Relaxed surfaces of CuInMgTe3 (C2221)

Miller indices refer to the conventional cell with roughly a = 18.9 Å, b = 6.3 Å, c = 6.3 Å. A slab's termination, or an adsorbate's site, needn't be the most stable one. Unless it was free, the lattice is the bulk crystal's, which may come from another functional.

A (011) slab (10 Cu, 10 In, 10 Mg and 30 Te atoms), relaxed in r2SCAN+rVV10:
60
Lattice="8.87 0 0 0 18.8996 0 0 0 23.4978" pbc="T T F"
Te 4.424 2.895 6.963
Te 8.617 9.377 7.085
Te 0.126 15.885 7.095
Te 4.289 15.86 7.124
Te 0.003 3.024 7.204
Te 4.5 9.462 7.189
Mg 2.343 4.302 7.853
Mg 6.521 4.26 7.872
In 2.034 10.538 7.932
Cu 6.623 10.613 7.942
In 6.645 17.048 7.905
Cu 2.199 17.017 7.964
Cu 4.431 1.865 9.316
Cu 0.035 8.202 9.344
Te 2.428 0.138 9.444
Te 6.633 12.673 9.4
Mg 0.013 14.334 9.4
Mg 4.389 14.331 9.432
Te 2.087 6.527 9.475
Te 6.879 6.476 9.484
In 0.035 1.596 9.608
In 4.513 7.973 9.561
Te 6.452 0.208 9.745
Te 2.19 12.64 9.721
Te 4.421 3.226 11.544
Te 0.114 9.527 11.578
Mg 2.221 4.934 11.749
Mg 6.656 4.883 11.749
Cu 2.221 11.016 11.749
In 6.656 11.14 11.749
Te 8.735 15.898 11.727
In 2.221 17.446 11.749
Cu 6.656 17.483 11.749
Te 4.577 15.898 11.771
Te 4.328 9.527 11.92
Te 0.02 3.226 11.954
Te 6.86 0.208 13.753
Te 2.251 12.64 13.776
In 4.406 1.596 13.889
In 8.799 7.973 13.936
Te 2.354 6.527 14.023
Te 6.433 6.476 14.014
Te 2.014 0.138 14.053
Te 6.678 12.673 14.098
Mg 0.052 14.331 14.066
Mg 4.429 14.334 14.098
Cu 0.01 1.865 14.182
Cu 4.406 8.202 14.153
Cu 2.242 17.017 15.534
Mg 2.098 4.302 15.645
Mg 6.791 4.26 15.625
In 2.408 10.538 15.565
Cu 6.688 10.613 15.556
In 6.666 17.048 15.593
Te 4.439 3.024 16.294
Te 8.812 9.462 16.309
Te 4.694 9.377 16.412
Te 0.152 15.86 16.374
Te 4.316 15.885 16.403
Te 0.017 2.895 16.535

A (301) slab (10 Cu, 10 In, 10 Mg and 30 Te atoms), relaxed in r2SCAN+rVV10:
60
Lattice="6.2705 0 0 0 26.6722 0 0 0 23.5038" pbc="T T F"
Te 1.673 12.274 6.923
Te 1.411 7.729 7.146
Te 1.658 16.663 7.052
Te 1.459 20.937 7.089
Te 1.52 25.555 7.128
Te 1.434 3.333 7.234
Mg 2.866 10.029 7.701
Cu 2.65 14.46 7.758
Cu 2.663 18.823 7.847
Mg 2.759 23.153 7.894
In 2.808 1.096 8.088
In 2.804 5.605 8.059
Mg 0.231 12.269 9.213
Te 4.727 14.382 9.241
In 0.114 16.684 9.295
Te 5.032 9.821 9.399
Cu 0.223 3.381 9.534
Cu 0.294 7.704 9.493
Te 4.527 18.814 9.543
In 0.098 20.914 9.515
Te 5.071 5.553 9.634
Mg 0.068 25.487 9.552
Te 4.747 23.269 9.713
Te 4.963 1.264 9.755
Mg 3.226 14.446 11.501
In 3.34 9.98 11.608
Te 1.692 16.732 11.729
Cu 3.174 18.874 11.725
Te 1.578 3.321 11.75
Te 1.58 7.747 11.752
Te 1.578 12.173 11.754
Te 1.83 21.083 11.752
Cu 3.174 23.292 11.779
Te 1.692 25.434 11.775
In 3.34 5.513 11.896
Mg 3.226 1.048 12.003
Te 4.963 14.23 13.749
Te 4.747 18.896 13.791
Te 5.071 9.94 13.87
Cu 0.294 7.79 14.011
Cu 0.223 12.113 13.97
Mg 0.068 16.679 13.952
In 0.098 21.251 13.989
Te 4.527 23.352 13.96
Te 5.032 5.673 14.105
In 0.114 25.482 14.209
Te 4.727 1.112 14.263
Mg 0.231 3.225 14.291
In 2.804 9.889 15.444
In 2.808 14.397 15.416
Mg 2.759 19.013 15.61
Cu 2.65 1.034 15.746
Cu 2.663 23.343 15.657
Mg 2.866 5.465 15.803
Te 1.434 12.161 16.27
Te 1.411 7.765 16.358
Te 1.52 16.611 16.376
Te 1.459 21.229 16.414
Te 1.658 25.503 16.452
Te 1.673 3.219 16.581

A (201) slab (4 Cu, 4 In, 4 Mg and 12 Te atoms), relaxed in r2SCAN+rVV10 with the first 10 atoms held:
24
Lattice="6.2705 0 0 -3.1353 11.3426 0 0 0 24.4341" pbc="T T F"
Te 1.369 2.602 10.255
In 3.135 4.749 10.713
Te 1.47 6.948 11.263
Mg 3.135 9.149 11.556
Te 4.8 0.109 12.038
Cu 0 2.212 12.397
Te 4.902 4.337 12.868
Cu 0 6.462 13.34
Te -1.47 8.565 13.699
Mg 0 10.868 14.18
Te 4.567 1.018 7.323
Cu 3.046 10.831 8.223
Te 4.456 5.044 8.263
Cu -0.53 2.861 8.61
Mg -0.373 7.045 9.266
Te -1.481 9.57 9.338
In 3.271 0.578 9.714
Te 1.56 1.775 14.412
In 3.192 4.01 15.129
In 2.62 8.268 15.367
Te 1.19 5.972 15.606
Mg 5.835 1.534 16.252
Te 1.416 10.427 16.561
Te 4.657 3.636 17.386

A (111) slab (6 Cu, 6 In, 6 Mg and 18 Te atoms), relaxed in r2SCAN+rVV10 with the first 12 atoms held:
36
Lattice="8.87 0 0 2.2164 9.7065 0 0 0 26.3886" pbc="T T F"
Te 4.432 1.495 11.488
Te 8.879 1.429 11.768
Mg 2.221 3.09 12.01
Mg 6.656 3.07 12.005
Te 9.014 7.712 12.95
Te 4.297 7.648 13.224
Cu 2.221 9.15 13.432
In 6.656 9.175 13.438
Te 6.513 4.193 14.54
Te 2.366 4.19 14.552
Cu 4.439 5.704 14.901
In 8.874 5.679 14.895
Te 4.393 2.267 7.09
Te 8.838 2.386 7.167
Mg 2.265 3.491 8.124
Mg 6.528 3.472 8.123
Te 4.578 8.701 8.6
Te 8.654 8.581 8.757
Cu 4.447 0.532 9.01
In 8.769 0.326 9.091
Te 2.053 5.246 10.25
Te 6.791 5.212 10.252
In 4.439 6.738 10.527
Cu 8.85 6.82 10.526
Te 8.888 0.515 15.76
Te 4.457 0.541 16.067
Mg 2.171 2.125 16.425
Mg 6.737 2.125 16.396
Cu 6.774 7.985 17.115
Te 4.612 6.75 17.269
Te 8.779 6.611 17.605
In 2.229 8.267 17.784
In 4.5 4.283 18.532
Cu 8.922 4.275 18.519
Te 6.843 2.95 19.052
Te 2.142 2.99 19.078

A (111) slab (6 Cu, 6 In, 6 Mg and 18 Te atoms), relaxed in r2SCAN+rVV10 with the first 12 atoms held:
36
Lattice="8.87 0 0 2.2164 9.7065 0 0 0 26.3886" pbc="T T F"
Te 4.432 1.495 11.488
Te 8.879 1.429 11.768
Mg 2.221 3.09 12.01
Mg 6.656 3.07 12.005
Te 9.014 7.712 12.95
Te 4.297 7.648 13.224
Cu 2.221 9.15 13.432
In 6.656 9.175 13.438
Te 6.513 4.193 14.54
Te 2.366 4.19 14.552
Cu 4.439 5.704 14.901
In 8.874 5.679 14.895
Te 4.406 2.25 7.095
Te 8.847 2.376 7.168
Mg 2.275 3.474 8.125
Mg 6.54 3.461 8.124
Te 4.579 8.698 8.599
Te 8.659 8.586 8.77
Cu 4.453 0.523 9.027
In 8.781 0.316 9.095
Te 2.054 5.242 10.243
Te 6.789 5.211 10.249
In 4.436 6.738 10.527
Cu 8.848 6.811 10.534
Te 8.887 0.506 15.762
Te 4.458 0.528 16.07
Mg 2.171 2.117 16.419
Mg 6.739 2.119 16.394
Cu 6.756 7.965 17.123
Te 4.576 6.756 17.263
Te 8.785 6.613 17.596
In 2.215 8.312 17.853
In 4.496 4.29 18.526
Cu 8.919 4.276 18.512
Te 6.839 2.954 19.046
Te 2.138 2.989 19.069
